Relaxed structures from a DFT study of CH3N(C)CH2CH2N(C)CH3 adsorbed on Al/Co-terminated CoAl(110)

They can include metastable forms and reference structures, such as a clean host or a free molecule. Learned potentials proposed many of the starting structures, and made any amorphous part.

A slab (Al32C6Co32H10N2), relaxed in rev-vdW-DF2 with the first 32 atoms held:
82
Lattice="9.8332 0 0 -3.2777 9.2708 0 0 0 22.5" pbc="T T F"
Al 0 0 6
Co 2.458 0 6
Al 4.917 0 6
Co 7.375 0 6
Co -0.819 2.318 6
Al 1.639 2.318 6
Co 4.097 2.318 6
Al 6.555 2.318 6
Al -1.639 4.635 6
Co 0.819 4.635 6
Al 3.278 4.635 6
Co 5.736 4.635 6
Co -2.458 6.953 6
Al 0 6.953 6
Co 2.458 6.953 6
Al 4.917 6.953 6
Co 0.819 1.159 8.007
Al 3.278 1.159 8.007
Co 5.736 1.159 8.007
Al 8.194 1.159 8.007
Al 0 3.477 8.007
Co 2.458 3.477 8.007
Al 4.917 3.477 8.007
Co 7.375 3.477 8.007
Co -0.819 5.794 8.007
Al 1.639 5.794 8.007
Co 4.097 5.794 8.007
Al 6.555 5.794 8.007
Al -1.639 8.112 8.007
Co 0.819 8.112 8.007
Al 3.278 8.112 8.007
Co 5.736 8.112 8.007
Co 2.458 0 10.006
Al 4.895 0.002 10.016
Co 7.375 0 9.981
Al 1.644 2.321 10.006
Co 4.108 2.316 10.02
Al 6.553 2.327 9.993
Co 9.007 2.324 9.998
Al -1.634 4.636 10.042
Co 0.819 4.636 10.005
Al 3.272 4.636 10.042
Co 5.735 4.636 10.029
Co 2.464 6.947 9.997
Al 4.919 6.944 9.994
Al -0.006 6.95 10.006
Co 7.363 6.955 10.02
Al -3.257 9.269 10.016
Co 0.866 1.193 11.945
Co 0.771 8.079 11.945
Al 8.303 1.075 12.013
Co 5.807 1.262 12.007
Co 2.421 3.449 11.961
Co -0.783 5.824 11.961
Co 5.663 8.008 12.008
Al 3.167 8.196 12.012
Co 7.286 3.339 12.065
Al -0.039 3.484 12.139
Al 4.829 3.553 12.141
Al 6.642 5.718 12.141
Al 1.676 5.788 12.138
Co 4.185 5.932 12.065
Al 3.319 1.15 12.158
Al -1.681 8.122 12.158
C 6.782 2.079 13.351
C 4.685 7.193 13.351
N 7.069 1.801 14.636
N 4.393 7.472 14.636
H 5.929 0.067 14.66
H 5.532 9.206 14.662
H 7.94 3.673 14.947
H 3.519 5.6 14.946
C 6.761 0.495 15.24
C 4.699 8.778 15.241
C 7.895 2.697 15.445
C 3.561 6.578 15.441
H 8.924 2.306 15.541
H 2.532 6.97 15.53
H 6.411 0.671 16.27
H 5.048 8.601 16.271
H 3.993 6.476 16.449
H 7.457 2.801 16.45

A slab (Al32C6Co32H10N2), relaxed in rev-vdW-DF2 with the first 32 atoms held:
82
Lattice="9.8332 0 0 -3.2777 9.2708 0 0 0 22.5" pbc="T T F"
Al 0 0 6
Co 2.458 0 6
Al 4.917 0 6
Co 7.375 0 6
Co -0.819 2.318 6
Al 1.639 2.318 6
Co 4.097 2.318 6
Al 6.555 2.318 6
Al -1.639 4.635 6
Co 0.819 4.635 6
Al 3.278 4.635 6
Co 5.736 4.635 6
Co -2.458 6.953 6
Al 0 6.953 6
Co 2.458 6.953 6
Al 4.917 6.953 6
Co 0.819 1.159 8.007
Al 3.278 1.159 8.007
Co 5.736 1.159 8.007
Al 8.194 1.159 8.007
Al 0 3.477 8.007
Co 2.458 3.477 8.007
Al 4.917 3.477 8.007
Co 7.375 3.477 8.007
Co -0.819 5.794 8.007
Al 1.639 5.794 8.007
Co 4.097 5.794 8.007
Al 6.555 5.794 8.007
Al -1.639 8.112 8.007
Co 0.819 8.112 8.007
Al 3.278 8.112 8.007
Co 5.736 8.112 8.007
Al 4.927 0.018 9.999
Co 7.365 0.007 10.03
Al 1.626 2.322 10.012
Co 4.107 2.31 10.031
Al 6.545 2.3 9.999
Co 8.992 2.321 10.003
Al -1.636 4.638 10.022
Co 0.81 4.642 10.005
Al 3.267 4.646 10.011
Co 5.748 4.613 10.001
Co -2.448 6.946 10.005
Al 4.928 6.942 10.011
Al -0.003 6.951 10.022
Co 2.447 6.975 10.001
Al -3.265 9.266 10.012
Co -0.797 9.267 10.003
Co 0.82 1.159 11.934
Co 2.426 3.495 11.944
Co 4.098 5.794 11.931
Co 5.769 8.093 11.944
Co 7.293 3.35 11.988
Co -0.819 5.794 11.956
Co 0.901 8.237 11.988
Al 8.27 1.103 12.13
Al 3.203 1.214 12.132
Al -0.027 3.458 12.124
Al 4.83 3.531 12.107
Al 1.648 5.823 12.112
Al 6.548 5.765 12.114
Al -1.611 8.13 12.125
Al 3.365 8.057 12.104
Co 5.736 1.158 12.252
C 6.513 2.46 13.388
C 1.688 9.121 13.387
H 7.902 4.198 14.614
H 0.31 7.376 14.618
N 6.478 2.672 14.711
N 1.735 8.901 14.709
H 6.951 0.231 15.283
H 4.546 2.067 15.3
C 7.204 3.773 15.345
C 1.024 7.788 15.339
C 5.901 0.396 15.585
C 5.599 1.901 15.59
H 1.733 6.994 15.634
H 6.503 4.561 15.672
H 7.76 3.399 16.22
H 0.49 8.146 16.235
H 5.732 2.294 16.607
H 2.499 9.267 16.6

A slab (Al32C6Co32H10N2), relaxed in rev-vdW-DF2 with the first 32 atoms held:
82
Lattice="9.8332 0 0 -3.2777 9.2708 0 0 0 22.5" pbc="T T F"
Al 0 0 6
Co 2.458 0 6
Al 4.917 0 6
Co 7.375 0 6
Co -0.819 2.318 6
Al 1.639 2.318 6
Co 4.097 2.318 6
Al 6.555 2.318 6
Al -1.639 4.635 6
Co 0.819 4.635 6
Al 3.278 4.635 6
Co 5.736 4.635 6
Co -2.458 6.953 6
Al 0 6.953 6
Co 2.458 6.953 6
Al 4.917 6.953 6
Co 0.819 1.159 8.007
Al 3.278 1.159 8.007
Co 5.736 1.159 8.007
Al 8.194 1.159 8.007
Al 0 3.477 8.007
Co 2.458 3.477 8.007
Al 4.917 3.477 8.007
Co 7.375 3.477 8.007
Co -0.819 5.794 8.007
Al 1.639 5.794 8.007
Co 4.097 5.794 8.007
Al 6.555 5.794 8.007
Al -1.639 8.112 8.007
Co 0.819 8.112 8.007
Al 3.278 8.112 8.007
Co 5.736 8.112 8.007
Al 4.918 0.003 10.021
Al 9.827 0.007 10.027
Co -0.813 2.326 10.001
Al 1.642 2.311 10.021
Co 4.093 2.314 10.018
Al 6.564 2.314 10.026
Co 0.815 4.629 9.99
Al 3.293 4.621 9.99
Co 5.731 4.646 10.023
Al 8.187 4.636 10.021
Co 7.373 6.948 10.018
Al -0.018 6.965 9.99
Co 2.459 6.955 9.981
Al 4.919 6.955 10.021
Co -0.808 9.27 10.023
Co 4.094 9.267 9.997
Al 1.637 5.789 11.944
Co 5.74 1.126 11.957
Co 0.826 1.192 11.958
Co 2.547 3.544 12.034
Co 7.405 3.493 11.957
Co 4.031 5.702 12.027
Co -0.778 5.899 12.029
Co 0.756 8.022 12.032
Co 5.703 8.104 11.957
Al 8.199 1.164 12.132
Al 4.998 3.419 12.135
Al 0.021 3.505 12.117
Al 3.26 8.089 12.094
Al -1.72 8.167 12.138
Al 3.285 1.151 12.166
Al 6.548 5.799 12.164
C 3.061 4.78 13.327
C 0.213 6.8 13.327
N 2.801 4.953 14.638
N 0.443 6.568 14.634
H 3.699 6.816 14.731
H 1.935 3.057 14.878
H 1.813 8.1 14.869
H -0.188 4.574 15.045
H -1.458 5.807 15.098
C -0.406 5.611 15.35
C 2.931 6.258 15.285
C 1.602 7.125 15.333
C 2.453 3.811 15.487
H 3.37 3.359 15.905
H 1.809 4.134 16.316
H 3.294 6.103 16.313
H -0.253 5.721 16.432
H 1.317 7.295 16.382

A slab (Al32C6Co32H10N2), relaxed in rev-vdW-DF2 with the first 32 atoms held:
82
Lattice="9.8332 0 0 -3.2777 9.2708 0 0 0 22.5" pbc="T T F"
Al 0 0 6
Co 2.458 0 6
Al 4.917 0 6
Co 7.375 0 6
Co -0.819 2.318 6
Al 1.639 2.318 6
Co 4.097 2.318 6
Al 6.555 2.318 6
Al -1.639 4.635 6
Co 0.819 4.635 6
Al 3.278 4.635 6
Co 5.736 4.635 6
Co -2.458 6.953 6
Al 0 6.953 6
Co 2.458 6.953 6
Al 4.917 6.953 6
Co 0.819 1.159 8.007
Al 3.278 1.159 8.007
Co 5.736 1.159 8.007
Al 8.194 1.159 8.007
Al 0 3.477 8.007
Co 2.458 3.477 8.007
Al 4.917 3.477 8.007
Co 7.375 3.477 8.007
Co -0.819 5.794 8.007
Al 1.639 5.794 8.007
Co 4.097 5.794 8.007
Al 6.555 5.794 8.007
Al -1.639 8.112 8.007
Co 0.819 8.112 8.007
Al 3.278 8.112 8.007
Co 5.736 8.112 8.007
Al 0.019 0.001 9.991
Co 2.455 0.013 10.034
Al 4.919 0.003 10.037
Al 1.636 2.314 10.037
Co 4.1 2.305 10.034
Al 6.536 2.317 9.99
Co 9.006 2.326 9.999
Co 0.817 4.627 10.001
Al 3.267 4.637 10.024
Co 5.736 4.631 10
Al -1.633 4.65 9.998
Al 4.911 6.938 9.998
Co -2.459 6.957 10
Al 0.011 6.952 10.025
Co 2.46 6.962 10.001
Co 4.105 9.263 9.999
Co -0.821 5.761 11.944
Co 4.098 5.827 11.944
Al 8.194 1.159 11.996
Co 7.302 3.435 11.973
Co 2.432 3.463 11.964
Co 0.846 8.126 11.964
Co 5.809 8.153 11.974
Co 0.735 1.052 12.079
Co 5.82 1.266 12.079
Al -0.017 3.453 12.12
Al 4.843 3.54 12.133
Al 1.639 5.794 12.13
Al 6.555 5.794 12.099
Al -1.566 8.048 12.133
Al 3.295 8.136 12.12
Al 3.277 1.159 12.189
C 9.643 0.004 13.33
C 6.743 2.314 13.33
N 6.973 2.398 14.664
N 6.133 9.192 14.664
H 6.626 4.456 14.859
H 6.482 7.135 14.865
H 6.934 0.35 15.007
H -0.383 1.969 15.004
H 8.336 4.008 15.022
H 4.77 7.58 15.017
C 7.304 3.693 15.264
C 5.801 7.898 15.264
C 8.973 1.079 15.439
C 7.411 1.241 15.44
H 7.177 3.624 16.354
H 5.921 7.969 16.355
H 9.339 0.963 16.472
H 7.047 1.359 16.473
